Relaxed structures: Ta4GaTe4S4

In Ta4GaTe4S4, a fraction x of the Te atoms was replaced by Se. Every composition used one cell of 13 atoms with 4 of these sites, and the atoms and the lattice relaxed.

Ta4GaTe4S4 (F-43m), relaxed in r2SCAN (our DFT code):
{"group": "F-43m", "cell": {"a": 10.893}, "sites": [["Ga", "4a", 0, 0, 0], ["S", "16e", 0.1225, 0.1225, 0.6225], ["Ta", "16e", 0.0963, 0.0963, 0.4037], ["Te", "16e", 0.1357, 0.1357, 0.1357]]}

Ta4GaTe4S4 (F-43m), relaxed in PBEsol (our DFT code):
{"group": "F-43m", "cell": {"a": 10.785}, "sites": [["Ga", "4a", 0, 0, 0], ["S", "16e", 0.1236, 0.1236, 0.3764], ["Ta", "16e", 0.0969, 0.0969, 0.5969], ["Te", "16e", 0.1366, 0.1366, 0.8634]]}

Ta4GaTe4S4 (F-43m), relaxed in LDA (GPAW):
{"group": "F-43m", "cell": {"a": 10.677}, "sites": [["Ga", "4a", 0, 0, 0], ["S", "16e", 0.1243, 0.1243, 0.6243], ["Ta", "16e", 0.0971, 0.0971, 0.4029], ["Te", "16e", 0.1366, 0.1366, 0.1366]]}

Ta4GaTe4S4 (F-43m), relaxed in r2SCAN+SOC (our DFT code):
{"group": "F-43m", "cell": {"a": 10.897}, "sites": [["Ga", "4a", 0, 0, 0], ["S", "16e", 0.1225, 0.1225, 0.6225], ["Ta", "16e", 0.0962, 0.0962, 0.4038], ["Te", "16e", 0.1357, 0.1357, 0.1357]]}

Ta4GaTe4S4 (F-43m), relaxed in MS1 (VASP):
{"group": "F-43m", "cell": {"a": 10.865}, "sites": [["Ga", "4a", 0, 0, 0], ["S", "16e", 0.1228, 0.1228, 0.6228], ["Ta", "16e", 0.0961, 0.0961, 0.4039], ["Te", "16e", 0.1368, 0.1368, 0.1368]]}

Ta4GaTe4S4 (F-43m), relaxed in HSE06 (our DFT code):
{"group": "F-43m", "cell": {"a": 10.862}, "sites": [["Ga", "4a", 0, 0, 0], ["S", "16e", 0.1225, 0.1225, 0.3775], ["Ta", "16e", 0.0964, 0.0964, 0.5964], ["Te", "16e", 0.1361, 0.1361, 0.8639]]}

Ta4GaTe4S4 (F-43m), relaxed in optB88-vdW (SIESTA):
{"group": "F-43m", "cell": {"a": 10.974}, "sites": [["Ga", "4a", 0, 0, 0], ["S", "16e", 0.1233, 0.1233, 0.3767], ["Ta", "16e", 0.096, 0.096, 0.596], ["Te", "16e", 0.1362, 0.1362, 0.8638]]}

Ta4GaTe3SeS4 (R3m), relaxed in PBEsol (our DFT code):
{"group": "R3m", "cell": {"a": 7.541, "c": 18.366}, "sites": [["Ga", "3a", 0, 0, 0.0089], ["S", "3a", 0, 0, 0.62], ["S", "9b", 0.1694, 0.3388, 0.458], ["Se", "3a", 0, 0, 0.1396], ["Ta", "3a", 0, 0, 0.4038], ["Ta", "9b", 0.2001, 0.4002, 0.1959], ["Te", "9b", 0.1806, 0.3612, 0.9553]]}

Ta4GaTe3SeS4 (R3m), relaxed in r2SCAN+SOC (our DFT code):
{"group": "R3m", "cell": {"a": 7.622, "c": 18.531}, "sites": [["Ga", "3a", 0, 0, 0.0083], ["S", "3a", 0, 0, 0.6194], ["S", "9b", 0.1677, 0.3355, 0.4584], ["Se", "3a", 0, 0, 0.1379], ["Ta", "3a", 0, 0, 0.4043], ["Ta", "9b", 0.2011, 0.4021, 0.196], ["Te", "9b", 0.1797, 0.3595, 0.9556]]}

Ta4GaTe3SeS4 (R3m), relaxed in HSE06 (our DFT code):
{"group": "R3m", "cell": {"a": 7.606, "c": 18.459}, "sites": [["Ga", "3a", 0, 0, 0.0075], ["S", "3a", 0, 0, 0.6189], ["S", "9b", 0.168, 0.3361, 0.4589], ["Se", "3a", 0, 0, 0.1381], ["Ta", "3a", 0, 0, 0.4049], ["Ta", "9b", 0.2002, 0.4005, 0.1956], ["Te", "9b", 0.1806, 0.3611, 0.9556]]}

Ta4GaTe2Se2S4 (Imm2), relaxed in PBEsol (our DFT code):
{"group": "Imm2", "cell": {"a": 7.403, "b": 7.487, "c": 10.465}, "sites": [["Ga", "2a", 0, 0, 0.9846], ["S", "4c", 0.2418, 0, 0.3735], ["S", "4d", 0, 0.2606, 0.6323], ["Se", "4c", 0.2257, 0.5, 0.361], ["Ta", "4c", 0.19, 0, 0.6011], ["Ta", "4d", 0, 0.2096, 0.4067], ["Te", "4d", 0, 0.2706, 0.1331]]}

Ta4GaTe2Se2S4 (Imm2), relaxed in LDA (GPAW):
{"group": "Imm2", "cell": {"a": 7.335, "b": 7.413, "c": 10.367}, "sites": [["Ga", "2a", 0, 0, 0.9846], ["S", "4c", 0.2437, 0, 0.3734], ["S", "4d", 0, 0.2618, 0.6327], ["Se", "4c", 0.2248, 0.5, 0.3608], ["Ta", "4c", 0.1906, 0, 0.6017], ["Ta", "4d", 0, 0.2094, 0.4062], ["Te", "4d", 0, 0.2703, 0.1329]]}

Ta4GaTe2Se2S4 (Imm2), relaxed in r2SCAN+SOC (our DFT code):
{"group": "Imm2", "cell": {"a": 7.466, "b": 7.572, "c": 10.563}, "sites": [["Ga", "2a", 0, 0, 0.9862], ["S", "4c", 0.2395, 0, 0.3739], ["S", "4d", 0, 0.2582, 0.6308], ["Se", "4c", 0.2285, 0.5, 0.3627], ["Ta", "4c", 0.1887, 0, 0.6002], ["Ta", "4d", 0, 0.2089, 0.4071], ["Te", "4d", 0, 0.27, 0.1322]]}

Ta4GaTe2Se2S4 (Imm2), relaxed in MS1 (VASP):
{"group": "Imm2", "cell": {"a": 7.459, "b": 7.568, "c": 10.551}, "sites": [["Ga", "2a", 0, 0, 0.9844], ["S", "4c", 0.2392, 0, 0.3742], ["S", "4d", 0, 0.2582, 0.6314], ["Se", "4c", 0.2263, 0.5, 0.3615], ["Ta", "4c", 0.1883, 0, 0.6], ["Ta", "4d", 0, 0.2082, 0.4077], ["Te", "4d", 0, 0.2713, 0.133]]}

Ta4GaTe2Se2S4 (Imm2), relaxed in HSE06 (our DFT code):
{"group": "Imm2", "cell": {"a": 7.448, "b": 7.56, "c": 10.542}, "sites": [["Ga", "2a", 0, 0, 0.0126], ["S", "4c", 0.2382, 0, 0.6265], ["S", "4d", 0, 0.2582, 0.3695], ["Se", "4c", 0.2285, 0.5, 0.6379], ["Ta", "4c", 0.1882, 0, 0.4], ["Ta", "4d", 0, 0.21, 0.5928], ["Te", "4d", 0, 0.2712, 0.867]]}

Ta4GaTe2Se2S4 (Imm2), relaxed in optB88-vdW (SIESTA):
{"group": "Imm2", "cell": {"a": 7.52, "b": 7.635, "c": 10.636}, "sites": [["Ga", "2a", 0, 0, 0.9857], ["S", "4c", 0.2411, 0, 0.3737], ["S", "4d", 0, 0.2594, 0.6315], ["Se", "4c", 0.226, 0.5, 0.362], ["Ta", "4c", 0.1883, 0, 0.6003], ["Ta", "4d", 0, 0.2078, 0.4071], ["Te", "4d", 0, 0.2707, 0.1325]]}

Ta4GaTeSe3S4 (R3m), relaxed in PBEsol (our DFT code):
{"group": "R3m", "cell": {"a": 7.304, "c": 18.107}, "sites": [["Ga", "3a", 0, 0, 0.0071], ["S", "3a", 0, 0, 0.3651], ["S", "9b", 0.0024, 0.5012, 0.8764], ["Se", "9b", 0.0301, 0.515, 0.3799], ["Ta", "3a", 0, 0, 0.6036], ["Ta", "9b", 0.073, 0.5365, 0.1296], ["Te", "3a", 0, 0, 0.8665]]}

Ta4GaTeSe3S4 (R3m), relaxed in r2SCAN+SOC (our DFT code):
{"group": "R3m", "cell": {"a": 7.367, "c": 18.304}, "sites": [["Ga", "3a", 0, 0, 0.0062], ["S", "3a", 0, 0, 0.3663], ["S", "9b", 0.1671, 0.3343, 0.2097], ["Se", "9b", 0.0265, 0.5133, 0.3796], ["Ta", "3a", 0, 0, 0.6036], ["Ta", "9b", 0.0749, 0.5374, 0.1297], ["Te", "3a", 0, 0, 0.8667]]}

Ta4GaTeSe3S4 (R3m), relaxed in HSE06 (our DFT code):
{"group": "R3m", "cell": {"a": 7.351, "c": 18.296}, "sites": [["Ga", "3a", 0, 0, 0.0057], ["S", "3a", 0, 0, 0.3664], ["S", "9b", 0.1676, 0.3351, 0.2099], ["Se", "9b", 0.0275, 0.5138, 0.3798], ["Ta", "3a", 0, 0, 0.604], ["Ta", "9b", 0.0753, 0.5377, 0.1297], ["Te", "3a", 0, 0, 0.866]]}

Ta4GaSe4S4 (F-43m), relaxed in PBEsol (our DFT code):
{"group": "F-43m", "cell": {"a": 10.225}, "sites": [["Ga", "4a", 0, 0, 0], ["S", "16e", 0.1301, 0.1301, 0.3699], ["Se", "16e", 0.1355, 0.1355, 0.8645], ["Ta", "16e", 0.1016, 0.1016, 0.6016]]}

Ta4GaSe4S4 (F-43m), relaxed in r2SCAN+SOC (our DFT code):
{"group": "F-43m", "cell": {"a": 10.32}, "sites": [["Ga", "4a", 0, 0, 0], ["S", "16e", 0.129, 0.129, 0.371], ["Se", "16e", 0.1345, 0.1345, 0.8655], ["Ta", "16e", 0.1011, 0.1011, 0.6011]]}

Ta4GaSe4S4 (F-43m), relaxed in MS1 (VASP):
{"group": "F-43m", "cell": {"a": 10.327}, "sites": [["Ga", "4a", 0, 0, 0], ["S", "16e", 0.1287, 0.1287, 0.6287], ["Se", "16e", 0.1353, 0.1353, 0.1353], ["Ta", "16e", 0.1007, 0.1007, 0.3993]]}

Ta4GaSe4S4 (F-43m), relaxed in HSE06 (our DFT code):
{"group": "F-43m", "cell": {"a": 10.297}, "sites": [["Ga", "4a", 0, 0, 0], ["S", "16e", 0.1289, 0.1289, 0.6289], ["Se", "16e", 0.1349, 0.1349, 0.1349], ["Ta", "16e", 0.1012, 0.1012, 0.3988]]}

Ta4GaSe4S4 (F-43m), relaxed in optB88-vdW (SIESTA):
{"group": "F-43m", "cell": {"a": 10.404}, "sites": [["Ga", "4a", 0, 0, 0], ["S", "16e", 0.1295, 0.1295, 0.6295], ["Se", "16e", 0.1354, 0.1354, 0.1354], ["Ta", "16e", 0.1008, 0.1008, 0.3992]]}
